Relaxed structures from a DFT study of Cr on Si's site in Si3N4 (P63/m)

They can include metastable forms and reference structures, such as a clean host or a free molecule. Learned potentials proposed many of the starting structures, and made any amorphous part.

A periodic cell (CrN96Si71, net moment 2 μB), relaxed in HSE06:
168
Lattice="0 -13.1593 0 11.3963 -6.5797 0 -3.7988 6.5797 11.6104" pbc="T T T"
N 8.615 -15.323 0.727
Si 5.387 -14.677 0.726
Si 10.019 -14.305 0.727
N 5.195 -12.955 0.727
N 1.358 -11.195 0.729
N 9.003 -11.201 0.727
Si -0.218 -10.479 0.731
Cr 7.337 -10.441 0.726
N 0.001 -8.767 0.728
N 4.838 -8.778 0.726
N 7.609 -8.673 0.726
Si 1.592 -8.098 0.725
Si 9.225 -8.064 0.728
Si 6.19 -7.691 0.725
N 1.405 -6.376 0.723
N 9.032 -6.348 0.729
N 5.173 -4.601 0.724
Si 3.585 -3.907 0.722
N 1.019 -2.177 0.727
N 3.797 -2.193 0.725
Si 2.418 -1.154 0.727
N 10.374 -17.551 2.185
Si 7.809 -15.822 2.179
N 6.222 -15.125 2.18
N 2.385 -13.366 2.178
N 9.991 -13.364 2.184
Si 5.148 -12.026 2.197
Si 2.193 -11.643 2.179
Si 9.809 -11.641 2.19
N 3.781 -10.972 2.178
Si 4.011 -9.263 2.181
N 2.432 -8.547 2.174
N 10.032 -8.538 2.181
N 6.169 -6.77 2.184
Si 1.378 -5.429 2.175
Si 8.978 -5.413 2.183
Si 6.005 -5.045 2.178
N 0.003 -4.385 2.186
N 2.781 -4.412 2.171
N 7.597 -4.378 2.177
Si 0.215 -2.674 2.181
N 6.539 -11.023 2.275
N 8.616 -15.329 3.632
Si 5.382 -14.689 3.635
Si 10.019 -14.311 3.634
N 5.172 -12.973 3.648
N 1.366 -11.193 3.632
N 8.975 -11.186 3.643
Si -0.214 -10.482 3.635
N 0.003 -8.77 3.633
N 4.816 -8.755 3.629
N 7.595 -8.775 3.632
Si 1.594 -8.1 3.627
Si 9.186 -8.098 3.63
Si 6.216 -7.733 3.63
N 1.407 -6.378 3.624
N 9.002 -6.374 3.627
N 5.172 -4.601 3.628
Si 3.583 -3.911 3.621
N 1.02 -2.174 3.631
N 3.793 -2.2 3.626
Si 2.42 -1.154 3.631
Si 7.385 -10.495 3.665
Si 5.173 -12.013 5.091
Si 2.206 -11.641 5.08
N 3.797 -10.968 5.082
N 6.577 -10.996 5.111
Si 4.011 -9.254 5.081
N 2.427 -8.551 5.078
N -1.407 -6.783 5.085
N 6.189 -6.784 5.078
Si 1.377 -5.431 5.075
Si 8.975 -5.428 5.081
Si -1.588 -5.06 5.09
Si 6.008 -5.059 5.076
N 0.002 -4.387 5.085
N 2.779 -4.413 5.068
N 7.598 -4.387 5.077
Si 0.212 -2.673 5.081
Si 7.81 -2.672 5.082
N -1.373 -1.969 5.08
N 6.224 -1.973 5.084
N 2.387 -0.205 5.081
N -1.022 2.173 5.082
N 8.616 -15.332 6.532
N 5.201 -12.96 6.542
N 1.371 -11.191 6.53
N 8.972 -11.189 6.541
Si -0.214 -10.489 6.532
Si 7.386 -10.49 6.549
N -0.002 -8.776 6.534
N 4.817 -8.752 6.531
N 7.597 -8.775 6.535
Si 1.589 -8.103 6.528
Si 9.188 -8.102 6.532
Si -1.379 -7.733 6.534
Si 6.219 -7.733 6.53
N 1.402 -6.381 6.523
N 9.003 -6.379 6.53
N 5.173 -4.609 6.524
Si 3.587 -3.911 6.513
N 1.018 -2.174 6.532
N 3.797 -2.196 6.527
Si 5.388 -1.523 6.535
Si 2.419 -1.154 6.531
Si 5.175 -12.008 7.989
N 3.798 -10.966 7.984
N 6.575 -10.987 7.995
Si 4.011 -9.252 7.982
N 2.425 -8.553 7.979
N -1.411 -6.785 7.985
N 6.192 -6.783 7.979
Si 1.375 -5.434 7.974
Si -1.59 -5.061 7.989
Si 6.01 -5.06 7.974
N 0 -4.388 7.985
N 2.779 -4.417 7.952
N 7.599 -4.387 7.977
Si 0.212 -2.675 7.982
Si 7.809 -2.673 7.983
N -1.371 -1.97 7.983
N 6.224 -1.969 7.986
N 2.388 -0.204 7.982
Si -2.422 1.15 7.98
Si 2.207 1.521 7.98
N -1.02 2.168 7.981
Si 7.385 -10.482 9.439
N -0.007 -8.78 9.435
N 7.601 -8.77 9.434
N 4.817 -8.749 9.432
Si 1.583 -8.11 9.428
Si -1.379 -7.733 9.435
Si 6.221 -7.731 9.43
N 1.374 -6.394 9.417
N -2.432 -4.612 9.438
N 5.177 -4.606 9.421
Si 3.586 -3.916 9.397
N 1.017 -2.175 9.433
N 3.796 -2.195 9.43
Si -2.204 -1.519 9.434
Si 5.387 -1.519 9.436
Si 2.417 -1.153 9.431
N -2.39 0.203 9.432
N 5.201 0.206 9.442
N 1.372 1.978 9.428
Si -0.217 2.668 9.431
N -2.779 4.405 9.433
N 2.74 -4.443 10.788
Si 5.179 -11.993 10.885
N 3.798 -10.958 10.885
N 6.575 -10.971 10.887
Si 4.01 -9.243 10.885
N 2.423 -8.545 10.883
N -1.414 -6.786 10.887
N 6.193 -6.784 10.88
Si 1.35 -5.446 10.868
Si -1.605 -5.064 10.89
Si 6.01 -5.062 10.874
N -0.017 -4.392 10.889
N 7.6 -4.386 10.876
Si 0.213 -2.683 10.882
Si 7.813 -2.674 10.884
N -1.366 -1.967 10.887
N 6.233 -1.958 10.885
N 2.369 -0.19 10.876
Si -2.421 1.151 10.883
Si 2.206 1.535 10.879
N -1.018 2.168 10.884

A periodic cell (CrN96Si71, charge -1, net moment 3 μB), relaxed in HSE06:
168
Lattice="0 -13.1593 0 11.3963 -6.5797 0 -3.7988 6.5797 11.6104" pbc="T T T"
N 8.613 -15.317 0.727
Si 5.39 -14.655 0.727
Si 10.019 -14.297 0.728
N 5.211 -12.932 0.728
N 1.345 -11.202 0.732
N 9.014 -11.24 0.728
Si -0.224 -10.476 0.736
Cr 7.273 -10.515 0.727
N 0 -8.766 0.731
N 4.841 -8.785 0.726
N 7.602 -8.652 0.725
Si 1.594 -8.1 0.725
Si 9.182 -8.08 0.729
Si 6.218 -7.705 0.724
N 1.405 -6.377 0.721
N 9.043 -6.342 0.732
N 5.176 -4.591 0.721
Si 3.588 -3.901 0.718
N 1.019 -2.185 0.728
N 3.8 -2.185 0.724
Si 2.412 -1.158 0.729
N 10.369 -17.543 2.191
Si 7.807 -15.819 2.179
N 6.222 -15.116 2.182
N 2.376 -13.369 2.179
N 10.002 -13.368 2.192
Si 5.149 -12.015 2.225
Si 2.186 -11.647 2.179
Si 9.798 -11.639 2.182
N 3.764 -10.976 2.182
Si 4.017 -9.271 2.179
N 2.432 -8.55 2.173
N 10.03 -8.537 2.18
N 6.153 -6.764 2.184
Si 1.374 -5.428 2.171
Si 8.978 -5.415 2.181
Si 6.005 -5.046 2.174
N 0.005 -4.387 2.195
N 2.784 -4.416 2.162
N 7.597 -4.375 2.177
Si 0.206 -2.676 2.18
N 6.484 -11.012 2.392
N 8.617 -15.328 3.634
Si 5.375 -14.692 3.64
Si 10.022 -14.31 3.636
N 1.36 -11.197 3.635
Si -0.215 -10.482 3.639
N 0.005 -8.772 3.641
N 4.805 -8.743 3.632
Si 1.596 -8.102 3.624
Si 9.181 -8.104 3.625
Si 6.215 -7.733 3.624
N 1.41 -6.381 3.62
N 9.003 -6.374 3.627
N 5.176 -4.595 3.626
Si 3.584 -3.916 3.61
N 1.018 -2.176 3.632
N 3.788 -2.207 3.62
Si 2.418 -1.156 3.631
N 5.139 -12.988 3.668
N 8.978 -11.184 3.652
Si 7.378 -10.495 3.689
N 7.593 -8.771 3.66
Si 5.18 -12.012 5.099
Si 2.209 -11.642 5.079
N 3.799 -10.967 5.086
Si 4.011 -9.254 5.08
N 2.424 -8.556 5.078
N -1.405 -6.785 5.09
N 6.188 -6.783 5.078
Si 1.377 -5.433 5.07
Si 8.975 -5.431 5.078
Si -1.588 -5.058 5.092
Si 6.012 -5.06 5.071
N 0.005 -4.388 5.09
N 2.782 -4.42 5.052
N 7.602 -4.387 5.074
Si 0.211 -2.674 5.08
Si 7.81 -2.673 5.082
N -1.372 -1.968 5.08
N 6.225 -1.974 5.087
N 2.381 -0.206 5.081
N -1.023 2.172 5.086
N 6.584 -11.002 5.151
N 8.615 -15.334 6.534
N 1.372 -11.19 6.529
Si -0.213 -10.491 6.533
N -0.004 -8.778 6.538
N 7.598 -8.777 6.547
N 4.815 -8.749 6.532
Si 1.587 -8.105 6.526
Si 9.188 -8.105 6.531
Si -1.38 -7.733 6.538
Si 6.221 -7.733 6.528
N 1.399 -6.385 6.515
N 9.004 -6.381 6.528
N 5.181 -4.606 6.516
Si 3.592 -3.914 6.492
N 1.018 -2.173 6.531
N 3.798 -2.197 6.511
Si 5.387 -1.523 6.538
Si 2.42 -1.155 6.531
N 5.197 -12.962 6.552
N 8.98 -11.187 6.551
Si 7.391 -10.493 6.57
N 2.787 -4.423 7.912
Si 5.175 -12.01 7.998
N 3.799 -10.966 7.985
N 6.575 -10.988 8.011
Si 4.011 -9.252 7.982
N 2.423 -8.558 7.977
N -1.416 -6.787 7.988
N 6.195 -6.784 7.976
Si 1.384 -5.434 7.968
Si -1.584 -5.062 7.996
Si 6.008 -5.059 7.975
N 0.005 -4.389 7.988
N 7.601 -4.388 7.97
Si 0.214 -2.675 7.983
Si 7.807 -2.674 7.985
N -1.371 -1.973 7.981
N 6.225 -1.968 7.988
N 2.385 -0.202 7.979
Si -2.423 1.147 7.979
Si 2.209 1.52 7.979
N -1.019 2.162 7.98
Si 7.385 -10.482 9.449
N -0.012 -8.788 9.435
N 7.604 -8.772 9.434
N 4.817 -8.747 9.431
Si 1.576 -8.113 9.424
Si -1.382 -7.737 9.437
Si 6.225 -7.731 9.429
N 1.342 -6.41 9.399
N -2.435 -4.617 9.441
N 5.179 -4.604 9.414
Si 3.579 -3.915 9.374
N 1.007 -2.163 9.43
N 3.794 -2.19 9.401
Si -2.201 -1.522 9.435
Si 5.382 -1.523 9.443
Si 2.416 -1.152 9.435
N -2.387 0.201 9.43
N 5.201 0.206 9.449
N 1.374 1.984 9.425
Si -0.218 2.663 9.431
N -2.781 4.402 9.434
N 2.685 -4.431 10.672
Si 1.351 -5.436 10.841
Si 5.178 -11.995 10.893
N 3.797 -10.954 10.884
N 6.57 -10.964 10.893
Si 4.008 -9.239 10.885
N 2.422 -8.538 10.881
N -1.422 -6.79 10.889
N 6.204 -6.789 10.873
Si -1.612 -5.067 10.895
Si 5.999 -5.059 10.884
N -0.034 -4.397 10.889
N 7.602 -4.387 10.867
Si 0.22 -2.691 10.883
Si 7.803 -2.676 10.885
N -1.365 -1.969 10.888
N 6.231 -1.957 10.888
N 2.353 -0.184 10.874
Si -2.425 1.152 10.881
Si 2.205 1.534 10.878
N -1.016 2.164 10.883

A periodic cell (CrN96Si71, charge -2, net moment 4 μB), relaxed in HSE06:
168
Lattice="0 -13.1593 0 11.3963 -6.5797 0 -3.7988 6.5797 11.6104" pbc="T T T"
N 8.615 -15.31 0.727
Si 5.387 -14.678 0.726
Si 10.028 -14.315 0.73
N 5.201 -12.959 0.716
N 1.358 -11.2 0.716
N 8.976 -11.189 0.738
Si -0.222 -10.493 0.724
Si 7.385 -10.474 0.741
N -0.002 -8.781 0.712
N 4.816 -8.767 0.713
N 7.6 -8.766 0.693
Si 1.589 -8.108 0.718
Si 9.188 -8.095 0.731
Si 6.21 -7.704 0.703
N 1.417 -6.38 0.719
N 9.034 -6.368 0.721
N 5.179 -4.498 0.688
Si 3.584 -3.882 0.717
N 1.033 -2.191 0.711
N 3.787 -2.169 0.727
Si 2.409 -1.145 0.721
N 6.252 -6.621 1.935
N 3.779 -11.004 2.121
Si 6.027 -5.007 2.138
N 10.372 -17.564 2.176
Si 7.821 -15.793 2.187
N 6.23 -15.102 2.179
N 2.359 -13.373 2.174
N 10.035 -13.374 2.173
Si 5.173 -12.008 2.171
Si 9.82 -11.657 2.18
Si 2.198 -11.649 2.168
N 6.589 -11.024 2.174
Si 4.006 -9.278 2.18
N 2.406 -8.572 2.156
N 10.072 -8.523 2.159
Si 1.397 -5.435 2.176
Si 8.951 -5.426 2.18
N 0.015 -4.397 2.172
N 2.793 -4.407 2.173
N 7.623 -4.327 2.189
Si 0.225 -2.682 2.166
N 8.621 -15.272 3.633
Si 5.385 -14.67 3.63
Si 10.047 -14.302 3.635
N 5.184 -12.953 3.628
N 8.982 -11.296 3.631
N 1.369 -11.196 3.623
Si -0.216 -10.491 3.626
Si 7.417 -10.515 3.628
N 4.708 -8.893 3.629
N 7.75 -8.898 3.624
N 0.01 -8.779 3.632
Si 1.612 -8.119 3.628
Si 9.212 -8.121 3.625
Cr 6.243 -7.681 3.627
N 1.432 -6.386 3.627
N 9.018 -6.379 3.628
N 5.199 -4.574 3.629
Si 3.611 -3.913 3.628
N 1.034 -2.202 3.622
N 3.799 -2.191 3.625
Si 2.414 -1.163 3.62
Si 5.173 -12.009 5.086
Si 2.198 -11.649 5.079
N 3.779 -11.005 5.133
N 6.589 -11.023 5.082
Si 4.006 -9.279 5.078
N 2.406 -8.572 5.1
N -1.362 -6.794 5.099
Si 1.397 -5.434 5.079
Si 8.952 -5.425 5.075
Si -1.577 -5.077 5.082
Si 6.027 -5.006 5.121
N 0.014 -4.397 5.079
N 2.794 -4.409 5.084
N 7.623 -4.326 5.075
Si 0.224 -2.682 5.079
Si 7.822 -2.632 5.077
N -1.325 -1.944 5.091
N 6.23 -1.942 5.081
N 2.358 -0.214 5.065
N -1.025 2.177 5.077
N 6.248 -6.621 5.318
N 8.616 -15.306 6.54
N 5.202 -12.96 6.54
N 1.358 -11.198 6.529
N 8.973 -11.192 6.525
Si -0.221 -10.492 6.528
Si 7.382 -10.474 6.516
N 4.816 -8.768 6.545
Si 1.591 -8.107 6.538
Si 9.186 -8.095 6.519
Si -1.366 -7.733 6.545
N 1.415 -6.38 6.535
N 9.034 -6.367 6.534
Si 3.584 -3.883 6.541
N 1.033 -2.195 6.532
N 3.787 -2.171 6.521
Si 5.386 -1.52 6.534
Si 2.408 -1.147 6.517
N -0.001 -8.779 6.554
N 7.599 -8.765 6.557
Si 6.209 -7.703 6.551
N 5.182 -4.496 6.572
Si 5.176 -12.005 7.982
N 3.794 -10.969 8
N 6.58 -10.988 7.977
Si 4.016 -9.253 7.987
N 2.425 -8.551 7.993
N -1.403 -6.779 7.991
N 6.162 -6.784 8.045
Si 1.379 -5.427 7.982
Si -1.596 -5.056 7.978
Si 5.999 -5.063 7.986
N -0.004 -4.392 7.974
N 2.776 -4.404 7.988
N 7.597 -4.387 7.985
Si 0.207 -2.679 7.975
Si 7.806 -2.673 7.979
N -1.372 -1.97 7.978
N 6.229 -1.958 7.986
N 2.374 -0.2 7.958
Si -2.422 1.153 7.979
Si 2.203 1.523 7.978
N -1.027 2.184 7.985
Si 7.378 -10.481 9.428
N -0.002 -8.766 9.443
N 7.593 -8.77 9.444
Si 1.593 -8.097 9.439
Si -1.381 -7.73 9.437
N 1.408 -6.374 9.433
N -2.433 -4.607 9.428
N 5.172 -4.6 9.449
Si 3.587 -3.904 9.44
N 1.017 -2.188 9.418
N 3.795 -2.19 9.411
Si -2.211 -1.522 9.426
Si 5.386 -1.518 9.434
Si 2.408 -1.153 9.403
N -2.384 0.204 9.432
N 5.207 0.205 9.434
N 1.369 1.98 9.423
Si -0.212 2.677 9.431
N -2.78 4.406 9.43
N 4.816 -8.765 9.451
Si 6.208 -7.732 9.459
N 2.362 -0.206 10.819
Si 5.173 -12.008 10.887
N 3.794 -10.971 10.894
N 6.571 -10.981 10.878
Si 4.006 -9.259 10.896
N 2.43 -8.538 10.887
N -1.421 -6.777 10.881
N 6.194 -6.779 10.904
Si 1.379 -5.423 10.885
Si -1.594 -5.053 10.879
Si 6.003 -5.057 10.894
N -0.004 -4.388 10.863
N 2.783 -4.409 10.89
N 7.597 -4.389 10.883
Si 0.216 -2.671 10.882
Si 7.807 -2.675 10.879
N -1.375 -1.975 10.873
N 6.228 -1.966 10.881
Si -2.419 1.152 10.882
Si 2.198 1.514 10.884
N -1.025 2.181 10.88

A periodic cell (CrN96Si71, net moment 2 μB), relaxed in DD-r2SCAN (24.8% exact exchange):
168
Lattice="0 -13.1054 0 11.3496 -6.5527 0 -3.7832 6.5527 11.5686" pbc="T T T"
N 8.578 -15.261 0.724
Si 5.365 -14.615 0.723
Si 9.976 -14.248 0.724
N 5.175 -12.899 0.724
N 1.354 -11.15 0.726
N 8.971 -11.156 0.724
Si -0.215 -10.436 0.728
Cr 7.308 -10.4 0.724
N 0.001 -8.731 0.725
N 4.818 -8.745 0.723
N 7.579 -8.635 0.723
Si 1.585 -8.062 0.722
Si 9.187 -8.028 0.725
Si 6.164 -7.661 0.722
N 1.4 -6.347 0.721
N 8.995 -6.319 0.726
N 5.154 -4.583 0.721
Si 3.573 -3.891 0.719
N 1.014 -2.17 0.724
N 3.782 -2.184 0.723
Si 2.407 -1.152 0.725
N 10.334 -17.477 2.177
Si 7.775 -15.757 2.171
N 6.195 -15.061 2.172
N 2.376 -13.313 2.17
N 9.951 -13.311 2.176
Si 5.128 -11.975 2.189
Si 2.185 -11.598 2.171
Si 9.77 -11.596 2.182
N 3.765 -10.927 2.17
Si 3.993 -9.225 2.173
N 2.421 -8.51 2.166
N 9.99 -8.501 2.173
N 6.143 -6.744 2.176
Si 1.375 -5.404 2.167
Si 8.944 -5.389 2.175
Si 5.982 -5.026 2.17
N 0.004 -4.368 2.178
N 2.772 -4.392 2.163
N 7.566 -4.36 2.169
Si 0.213 -2.662 2.173
N 6.511 -10.975 2.269
N 8.58 -15.267 3.618
Si 5.36 -14.626 3.622
Si 9.977 -14.254 3.62
N 5.151 -12.918 3.635
N 1.363 -11.148 3.619
N 8.941 -11.141 3.629
Si -0.21 -10.439 3.622
N 0.003 -8.734 3.62
N 4.794 -8.72 3.616
N 7.565 -8.738 3.619
Si 1.587 -8.064 3.613
Si 9.148 -8.062 3.617
Si 6.189 -7.703 3.616
N 1.402 -6.349 3.611
N 8.965 -6.345 3.614
N 5.153 -4.583 3.615
Si 3.571 -3.896 3.608
N 1.014 -2.167 3.618
N 3.778 -2.191 3.613
Si 2.408 -1.151 3.618
Si 7.358 -10.452 3.653
N 2.77 -4.394 5.049
Si 5.154 -11.961 5.072
Si 2.199 -11.596 5.062
N 3.782 -10.922 5.064
N 6.553 -10.949 5.093
Si 3.992 -9.216 5.063
N 2.415 -8.515 5.059
N -1.4 -6.758 5.067
N 6.164 -6.758 5.06
Si 1.374 -5.406 5.057
Si 8.94 -5.404 5.062
Si -1.58 -5.041 5.072
Si 5.985 -5.041 5.057
N 0.002 -4.369 5.067
N 7.568 -4.369 5.059
Si 0.209 -2.662 5.063
Si 7.775 -2.661 5.063
N -1.369 -1.96 5.062
N 6.197 -1.963 5.065
N 2.378 -0.206 5.063
N -1.015 2.166 5.064
N 8.579 -15.271 6.509
N 5.18 -12.904 6.518
N 1.368 -11.146 6.507
N 8.938 -11.144 6.517
Si -0.21 -10.446 6.509
Si 7.359 -10.447 6.526
N -0.002 -8.739 6.51
N 4.796 -8.718 6.507
N 7.567 -8.739 6.511
Si 1.582 -8.067 6.504
Si 9.15 -8.066 6.508
Si -1.375 -7.703 6.511
Si 6.193 -7.703 6.506
N 1.397 -6.353 6.499
N 8.967 -6.35 6.506
N 5.155 -4.591 6.5
Si 3.576 -3.896 6.489
N 1.013 -2.166 6.508
N 3.782 -2.187 6.503
Si 5.365 -1.514 6.511
Si 2.408 -1.151 6.507
N 6.167 -6.758 7.95
Si 1.371 -5.409 7.945
Si 5.986 -5.041 7.945
N 2.77 -4.397 7.923
N 7.569 -4.369 7.948
Si 5.156 -11.957 7.96
N 3.783 -10.921 7.955
N 6.551 -10.94 7.966
Si 3.992 -9.213 7.953
N 2.413 -8.517 7.95
N -1.405 -6.759 7.956
Si -1.582 -5.043 7.96
N 0 -4.37 7.956
Si 0.209 -2.663 7.953
Si 7.775 -2.661 7.954
N -1.367 -1.961 7.954
N 6.197 -1.96 7.957
N 2.379 -0.205 7.953
Si -2.409 1.147 7.952
Si 2.2 1.512 7.951
N -1.013 2.16 7.952
Si 7.358 -10.439 9.405
N -0.006 -8.744 9.4
N 4.796 -8.714 9.398
N 7.57 -8.734 9.399
Si 1.576 -8.074 9.394
Si -1.375 -7.704 9.4
Si 6.194 -7.702 9.396
N 1.368 -6.366 9.382
N -2.419 -4.595 9.403
N 5.158 -4.588 9.387
Si 3.574 -3.899 9.363
N 1.011 -2.168 9.399
N 3.781 -2.186 9.396
Si -2.196 -1.511 9.4
Si 5.365 -1.51 9.402
Si 2.405 -1.15 9.397
N -2.38 0.204 9.398
N 5.18 0.207 9.408
N 1.369 1.969 9.394
Si -0.213 2.657 9.397
N -2.769 4.385 9.399
N 2.729 -4.423 10.746
Si 5.16 -11.942 10.846
N 3.783 -10.913 10.845
N 6.55 -10.925 10.848
Si 3.992 -9.204 10.845
N 2.412 -8.509 10.844
N -1.407 -6.761 10.848
N 6.168 -6.759 10.841
Si 1.345 -5.422 10.828
Si 5.987 -5.043 10.835
N -0.018 -4.374 10.849
N 7.57 -4.368 10.837
Si 0.21 -2.672 10.842
Si 7.779 -2.662 10.844
N -1.362 -1.957 10.848
N 6.206 -1.949 10.846
N 2.36 -0.192 10.837
Si -2.408 1.149 10.843
Si 2.198 1.526 10.84
N -1.011 2.161 10.844
Si -1.598 -5.046 10.85

A periodic cell (CrN96Si71, charge -1, net moment 3 μB), relaxed in DD-r2SCAN (24.8% exact exchange):
168
Lattice="0 -13.1054 0 11.3496 -6.5527 0 -3.7832 6.5527 11.5686" pbc="T T T"
N 8.576 -15.254 0.724
Si 5.369 -14.591 0.724
Si 9.977 -14.238 0.725
N 5.193 -12.873 0.725
N 1.342 -11.157 0.729
N 8.982 -11.189 0.725
Cr 7.23 -10.474 0.724
Si -0.22 -10.432 0.733
N 4.824 -8.755 0.723
N 0.001 -8.729 0.728
N 7.574 -8.614 0.722
Si 1.587 -8.062 0.722
Si 9.145 -8.045 0.726
Si 6.193 -7.675 0.721
N 1.4 -6.347 0.718
N 9.008 -6.313 0.729
N 5.158 -4.572 0.718
Si 3.577 -3.883 0.715
N 1.014 -2.176 0.725
N 3.786 -2.174 0.721
Si 2.401 -1.154 0.726
N 10.329 -17.468 2.183
Si 7.773 -15.753 2.171
N 6.195 -15.051 2.174
N 2.367 -13.316 2.171
N 9.961 -13.314 2.184
Si 5.127 -11.964 2.221
Si 2.177 -11.601 2.172
Si 9.759 -11.59 2.172
N 3.747 -10.931 2.175
Si 3.999 -9.232 2.172
N 2.422 -8.512 2.164
N 9.988 -8.499 2.173
N 6.128 -6.739 2.176
Si 1.371 -5.402 2.163
Si 8.944 -5.39 2.173
Si 5.982 -5.028 2.166
N 0.006 -4.368 2.187
N 2.775 -4.395 2.153
N 7.566 -4.356 2.169
Si 0.203 -2.663 2.173
N 6.456 -10.966 2.393
N 8.58 -15.265 3.62
Si 5.353 -14.629 3.627
Si 9.98 -14.252 3.622
N 1.357 -11.152 3.622
N 8.944 -11.138 3.639
Si -0.211 -10.438 3.625
N 0.005 -8.735 3.627
N 4.784 -8.708 3.619
N 7.563 -8.733 3.647
Si 1.59 -8.065 3.61
Si 9.144 -8.067 3.612
Si 6.188 -7.703 3.611
N 1.405 -6.351 3.606
N 8.967 -6.344 3.613
N 5.158 -4.576 3.612
Si 3.572 -3.9 3.596
N 1.013 -2.168 3.619
N 3.773 -2.198 3.607
Si 2.407 -1.153 3.617
N 5.116 -12.933 3.657
Si 7.351 -10.452 3.68
N 2.773 -4.4 5.033
Si 5.16 -11.96 5.082
Si 2.201 -11.596 5.061
N 6.56 -10.955 5.135
N 3.784 -10.921 5.068
Si 3.993 -9.214 5.062
N 2.412 -8.519 5.059
N -1.399 -6.758 5.072
N 6.163 -6.756 5.059
Si 1.374 -5.408 5.051
Si 8.941 -5.406 5.06
Si -1.58 -5.039 5.073
Si 5.989 -5.041 5.053
N 0.006 -4.369 5.072
N 7.571 -4.368 5.055
Si 0.208 -2.662 5.062
Si 7.776 -2.66 5.064
N -1.367 -1.958 5.062
N 6.198 -1.964 5.068
N 2.373 -0.207 5.062
N -1.016 2.166 5.067
N 8.579 -15.271 6.51
N 5.176 -12.906 6.53
N 1.369 -11.144 6.505
N 8.946 -11.141 6.528
Si -0.209 -10.447 6.51
Si 7.364 -10.449 6.548
N -0.003 -8.741 6.514
N 4.794 -8.713 6.508
N 7.567 -8.739 6.524
Si 1.58 -8.068 6.502
Si 9.15 -8.068 6.508
Si -1.376 -7.702 6.514
Si 6.194 -7.703 6.504
N 1.394 -6.356 6.491
N 8.968 -6.351 6.505
N 5.163 -4.587 6.492
Si 3.581 -3.898 6.467
N 1.013 -2.165 6.507
N 3.783 -2.187 6.487
Si 5.364 -1.514 6.515
Si 2.409 -1.151 6.507
N 2.411 -8.521 7.948
N 6.17 -6.757 7.947
Si 1.38 -5.409 7.937
Si 5.985 -5.039 7.946
N 2.778 -4.404 7.88
N 7.571 -4.369 7.941
Si -2.411 1.146 7.95
Si 5.157 -11.958 7.97
N 3.784 -10.92 7.956
N 6.55 -10.94 7.983
Si 3.992 -9.212 7.953
N -1.409 -6.761 7.959
Si -1.576 -5.043 7.967
N 0.006 -4.37 7.959
Si 0.211 -2.662 7.954
Si 7.773 -2.661 7.956
N -1.367 -1.963 7.953
N 6.198 -1.958 7.959
N 2.376 -0.203 7.95
Si 2.201 1.512 7.95
N -1.012 2.155 7.951
Si 3.568 -3.898 9.336
Si 7.358 -10.438 9.415
N -0.012 -8.751 9.401
N 4.796 -8.711 9.396
N 7.574 -8.734 9.401
Si 1.568 -8.077 9.389
Si -1.377 -7.706 9.403
Si 6.198 -7.699 9.396
N 1.335 -6.382 9.362
N -2.423 -4.598 9.407
N 5.161 -4.585 9.379
N 1.002 -2.155 9.396
N 3.779 -2.18 9.366
Si -2.192 -1.512 9.401
Si 5.359 -1.513 9.409
Si 2.404 -1.149 9.4
N -2.376 0.204 9.396
N 5.18 0.208 9.415
N 1.371 1.975 9.391
Si -0.214 2.652 9.396
N -2.77 4.384 9.399
N 2.672 -4.412 10.623
N 3.782 -10.909 10.844
Si 3.99 -9.2 10.845
N 2.411 -8.5 10.842
N -1.415 -6.764 10.85
N 6.179 -6.761 10.834
Si 1.345 -5.411 10.798
Si 5.975 -5.038 10.847
N -0.035 -4.378 10.849
N 7.572 -4.368 10.827
Si 0.217 -2.679 10.844
Si 7.769 -2.663 10.846
N -1.36 -1.959 10.849
N 6.205 -1.946 10.848
N 2.344 -0.186 10.835
Si -2.413 1.151 10.841
Si 2.198 1.525 10.839
N -1.009 2.158 10.843
Si 5.16 -11.943 10.854
N 6.546 -10.916 10.854
Si -1.605 -5.048 10.856
